Relaxed point defects in Al4As2O11 (P-1)

Each is one defect in a periodic cell, named by the atoms that it adds and removes. Nearby atoms may have rearranged, and its site needn't be the most stable one. Unless it was free, the lattice is the bulk crystal's, which may come from another functional.

One O vacancy (Al20As10O54), relaxed in r2SCAN:
84
Lattice="-3.394 2.7837 8.9475 -4.7803 -7.696 4.3867 -1.3055 -21.5034 8.7784" pbc="T T T"
As -0.558 -2.951 1.495
O -1.174 -3.887 2.711
Al -1.15 -5.695 2.871
O -2.972 -5.817 3.442
Al -3.103 -7.73 3.934
O -4.751 -7.607 4.426
Al -2.314 -1.585 4.883
O -2.472 -3.547 5.378
O -2.113 -7.865 5.551
Al -2.201 -9.739 5.923
O -2.195 -11.543 6.073
O -4.044 -9.725 6.484
O -4.086 -13.393 6.698
As -4.784 -6.244 7.155
As -2.802 -12.458 7.311
Al -3.912 -1.218 7.397
O -3.97 -3.141 7.701
O -3.68 -7.419 7.894
Al -1.73 -15.326 8.356
Al -3.806 -9.256 8.402
O -3.365 -11.459 8.548
O -5.435 -5.348 8.57
O -3.367 -15.414 8.829
O -5.445 -9.383 8.862
O -3.379 -19.411 9.055
O -5.44 -13.315 9.086
Al -2.947 -21.478 9.248
Al -5.033 -15.4 9.244
O -3.395 -1.196 9.202
O -5.137 -17.311 9.749
O -4.833 -21.644 9.915
O -3.087 -5.198 9.854
O -2.782 -9.504 10.011
O -4.823 -3.43 10.043
As -3.942 -18.385 10.282
As -6.022 -12.287 10.307
Al -2.867 -11.393 10.361
Al -4.924 -5.338 10.363
O -2.838 -13.197 10.557
O -4.917 -7.136 10.579
O -2.581 -17.54 10.889
O -4.719 -11.41 10.948
O -6.771 -5.299 10.976
O -2.696 -21.084 11.123
O -4.802 -14.986 11.16
O -6.854 -8.95 11.197
O -4.579 -19.281 11.515
O -6.781 -13.214 11.46
Al -4.486 -21.084 11.686
Al -6.656 -15.014 11.737
As -3.466 -14.128 11.777
As -5.54 -8.05 11.807
O -4.628 -22.979 12.06
O -6.695 -16.897 12.083
O -6.354 -21.194 12.244
O -4.631 -4.793 12.176
O -4.329 -9.103 12.359
Al -4.438 -11.02 12.866
O -6.075 -25.347 12.963
O -4.033 -13.105 13.015
O -6.1 -7.013 13.038
O -4.03 -17.073 13.236
O -6.1 -11.016 13.283
O -4.036 -21.049 13.53
O -6.097 -14.95 13.551
Al -5.686 -17.058 13.681
Al -7.751 -10.989 13.73
O -5.811 -18.97 14.192
O -5.508 -23.231 14.359
Al -5.579 -25.034 14.699
As -4.598 -20.012 14.753
As -6.662 -13.945 14.798
O -5.363 -13.037 15.429
O -5.424 -16.696 15.602
O -5.209 -20.917 16
O -7.277 -14.876 16.021
Al -7.274 -16.684 16.176
O -7.356 -18.561 16.54
O -7.04 -22.89 16.693
Al -7.147 -24.896 17.222
O -6.468 -20.622 18.659
Al -8.302 -20.739 19.228
O -8.294 -22.543 19.42
As -8.9 -23.505 20.622
